Relaxed structures: Pm-3m MgAu(110) on R-3c IrF3(10-11)

6 cells of MgAu(110) on 4 of IrF3(10-11), with [1-10] along [10-1-2]; the film is strained by +3.2% and +0.2% in the plane and −0.6% along its normal. The learned potential PET-MAD placed the film on the substrate, for up to three pairs of terminations. DFT then relaxed up to 6 Å on each side of the interface, with the rest of the substrate held and the rest of the film rigid, and the same atoms of each slab alone.

The interface (30 Au, 108 F, 36 Ir and 30 Mg atoms), relaxed in r2SCAN+rVV10:
204
Lattice="0 9.4981 0 -9.7763 0 0 0 0 43.2" pbc="T T F"
F -8.191 3.015 6.804
F -3.302 3.015 6.804
F -5.897 5.101 7.674
F -1.009 5.101 7.674
F -8.272 0.589 7.803
F -3.384 0.589 7.803
Ir -9.384 2.334 8.05
Ir -4.495 2.334 8.05
F -6.479 7.978 8.272
F -1.59 7.978 8.272
F -8.407 5.312 8.668
F -3.519 5.312 8.668
F -5.702 1.026 9.007
F -0.814 1.026 9.007
Ir -4.999 4.269 9.064
Ir -0.111 4.269 9.064
Ir -7.291 9.297 9.345
Ir -2.403 9.297 9.345
F -6.757 3.438 9.61
F -1.869 3.438 9.61
F -8.867 8.106 9.655
F -3.979 8.106 9.655
F -5.637 5.947 10.329
F -0.749 5.947 10.329
F -8.228 1.189 10.49
F -3.34 1.189 10.49
F -9.051 3.776 10.867
F -4.162 3.776 10.867
F -6.471 8.57 11.017
F -1.582 8.57 11.017
Ir -9.732 7.452 11.349
Ir -4.844 7.452 11.349
Ir -7.393 2.75 11.376
Ir -2.505 2.75 11.376
F -5.721 1.671 11.702
F -0.833 1.671 11.702
F -8.089 6.352 11.657
F -3.201 6.352 11.657
F -6.495 4.253 12.349
F -1.607 4.253 12.349
F -8.897 8.956 12.401
F -4.009 8.956 12.401
F -8.122 2.071 13.096
F -3.234 2.071 13.096
F -5.678 6.82 13.096
F -0.789 6.82 13.096
Ir -4.888 0.976 13.391
Ir 0 0.976 13.391
Ir -7.332 5.725 13.391
Ir -2.444 5.725 13.391
F -8.987 4.629 13.686
F -4.099 4.629 13.686
F -6.543 9.378 13.686
F -1.655 9.378 13.686
F -5.753 2.477 14.402
F -0.865 2.477 14.402
F -8.197 7.226 14.402
F -3.309 7.226 14.402
F -8.987 0.325 15.117
F -4.099 0.325 15.117
F -6.543 5.074 15.117
F -1.655 5.074 15.117
Ir -4.888 3.979 15.412
Ir 0 3.979 15.412
Ir -7.332 8.728 15.412
Ir -2.444 8.728 15.412
F -8.122 2.884 15.707
F -3.234 2.884 15.707
F -5.678 7.633 15.707
F -0.789 7.633 15.707
F -6.467 0.732 16.423
F -1.579 0.732 16.423
F -8.911 5.481 16.423
F -4.023 5.481 16.423
F -5.678 3.329 17.138
F -0.789 3.329 17.138
F -8.122 8.078 17.138
F -3.234 8.078 17.138
Ir -7.332 2.233 17.433
Ir -2.444 2.233 17.433
Ir -4.888 6.982 17.433
Ir 0 6.982 17.433
F -8.987 1.138 17.729
F -4.099 1.138 17.729
F -6.543 5.887 17.729
F -1.655 5.887 17.729
F -8.197 3.735 18.444
F -3.309 3.735 18.444
F -5.753 8.484 18.444
F -0.865 8.484 18.444
F -6.543 1.583 19.159
F -1.655 1.583 19.159
F -8.987 6.332 19.159
F -4.099 6.332 19.159
Ir -4.888 0.488 19.454
Ir 0 0.488 19.454
Ir -7.332 5.237 19.454
Ir -2.444 5.237 19.454
F -5.678 4.141 19.75
F -0.789 4.141 19.75
F -8.122 8.89 19.75
F -3.234 8.89 19.75
F -6.461 6.747 20.444
F -1.585 6.766 20.443
F -8.92 1.981 20.49
F -4.015 1.968 20.491
F -8.118 4.566 21.178
F -3.258 4.567 21.164
F -0.784 9.332 21.199
F -5.702 9.378 21.191
Ir -4.911 3.465 21.471
Ir -0.001 3.497 21.489
Ir -7.322 8.233 21.481
Ir -2.45 8.255 21.462
F -4.162 7.176 21.636
F -6.581 2.397 21.812
F -1.679 2.429 21.822
F -8.898 7.034 21.811
F -5.823 4.98 22.417
F -8.168 0.213 22.533
F -0.852 5.034 22.461
F -3.295 0.228 22.566
F -8.971 2.844 23.219
F -4.114 2.799 23.201
F -6.512 7.557 23.198
F -1.578 7.67 23.167
Ir -4.838 6.427 23.345
Ir -2.415 1.765 23.545
Ir -9.761 6.5 23.529
Ir -7.319 1.747 23.564
F -3.198 5.387 23.662
F -5.726 0.635 24.062
F -0.802 0.72 24.065
F -8.221 5.375 24.106
F -3.809 7.779 24.447
F -1.587 3.328 24.478
F -6.675 3.265 24.641
F -8.906 7.943 24.602
F -1.102 6.095 25.208
F -3.182 0.899 25.295
F -7.993 1.033 25.324
F -5.152 5.737 25.275
Mg -4.719 9.232 25.316
Mg -3.067 6.035 25.469
Mg -9.55 9.482 25.462
Ir -8.022 4.499 25.979
Ir -2.438 3.493 26.387
Mg -0.597 5.245 26.943
Mg -5.844 5.442 27.095
Mg -2.462 0.967 27.238
Au -0.072 2.626 27.296
Au -8.283 6.774 27.384
Au -3.883 7.891 27.542
Au -1.016 8.119 27.511
Au -4.557 3.019 27.636
Au -7.214 2.804 27.74
Mg -2.395 3.67 29.192
Mg -5.833 8.3 29.362
Au -4.146 1.077 29.646
Mg -8.982 3.699 29.622
Au -4.136 5.96 29.619
Mg -9.004 8.39 29.552
Au -0.852 1.254 29.666
Au -0.918 6.028 29.668
Au -7.318 1.037 29.755
Mg -5.762 3.649 29.813
Au -7.307 5.982 29.79
Mg -2.474 8.396 29.769
Mg -9.003 1.314 31.898
Mg -5.745 1.314 31.898
Mg -2.486 1.314 31.898
Au -7.374 3.688 31.898
Au -4.115 3.688 31.898
Au -0.857 3.688 31.898
Mg -9.003 6.063 31.898
Mg -5.745 6.063 31.898
Mg -2.486 6.063 31.898
Au -7.374 8.438 31.898
Au -4.115 8.438 31.898
Au -0.857 8.438 31.898
Au -7.378 1.312 34.17
Au -4.12 1.312 34.17
Au -0.861 1.312 34.17
Mg -9.004 3.689 34.179
Mg -5.745 3.689 34.179
Mg -2.487 3.689 34.179
Au -7.378 6.061 34.17
Au -4.12 6.061 34.17
Au -0.861 6.061 34.17
Mg -9.004 8.438 34.179
Mg -5.745 8.438 34.179
Mg -2.487 8.438 34.179
Au -7.373 3.684 36.36
Au -4.115 3.684 36.36
Au -0.856 3.684 36.36
Au -7.373 8.433 36.36
Au -4.115 8.433 36.36
Au -0.856 8.433 36.36
Mg -9.004 1.314 36.477
Mg -5.745 1.314 36.477
Mg -2.487 1.314 36.477
Mg -9.004 6.063 36.477
Mg -5.745 6.063 36.477
Mg -2.487 6.063 36.477

The strained slab of Pm-3m MgAu(110) alone (30 Au and 30 Mg atoms), relaxed in r2SCAN+rVV10:
60
Lattice="0 9.4981 0 -9.7763 0 0 0 0 22.4" pbc="T T F"
Mg -9.129 1.155 6.62
Mg -5.87 1.168 6.621
Mg -2.616 1.158 6.619
Mg -9.129 5.914 6.617
Mg -5.873 5.902 6.622
Mg -2.611 5.911 6.62
Au -7.52 3.533 6.737
Au -4.233 3.529 6.738
Au -0.971 3.535 6.738
Au -7.496 8.281 6.738
Au -4.252 8.281 6.735
Au -0.976 8.282 6.739
Au -7.498 1.157 8.925
Au -4.242 1.157 8.932
Au -0.988 1.157 8.919
Mg -9.132 3.533 8.934
Mg -5.873 3.535 8.921
Mg -2.611 3.534 8.926
Au -7.505 5.908 8.927
Au -4.24 5.903 8.923
Au -0.983 5.912 8.925
Mg -9.129 8.286 8.928
Mg -5.871 8.281 8.928
Mg -2.615 8.283 8.923
Mg -9.129 1.164 11.204
Mg -5.87 1.164 11.204
Mg -2.611 1.164 11.204
Au -7.499 3.539 11.204
Au -4.241 3.539 11.204
Au -0.982 3.539 11.204
Mg -9.129 5.913 11.204
Mg -5.87 5.913 11.204
Mg -2.611 5.913 11.204
Au -7.499 8.288 11.204
Au -4.241 8.288 11.204
Au -0.982 8.288 11.204
Au -7.504 1.162 13.476
Au -4.245 1.162 13.476
Au -0.986 1.162 13.476
Mg -9.13 3.539 13.485
Mg -5.871 3.539 13.485
Mg -2.612 3.539 13.485
Au -7.504 5.911 13.476
Au -4.245 5.911 13.476
Au -0.986 5.911 13.476
Mg -9.13 8.289 13.485
Mg -5.871 8.289 13.485
Mg -2.612 8.289 13.485
Au -7.499 3.534 15.666
Au -4.24 3.534 15.666
Au -0.981 3.534 15.666
Au -7.499 8.284 15.666
Au -4.24 8.284 15.666
Au -0.981 8.284 15.666
Mg -9.13 1.164 15.783
Mg -5.871 1.164 15.783
Mg -2.612 1.164 15.783
Mg -9.13 5.913 15.783
Mg -5.871 5.913 15.783
Mg -2.612 5.913 15.783
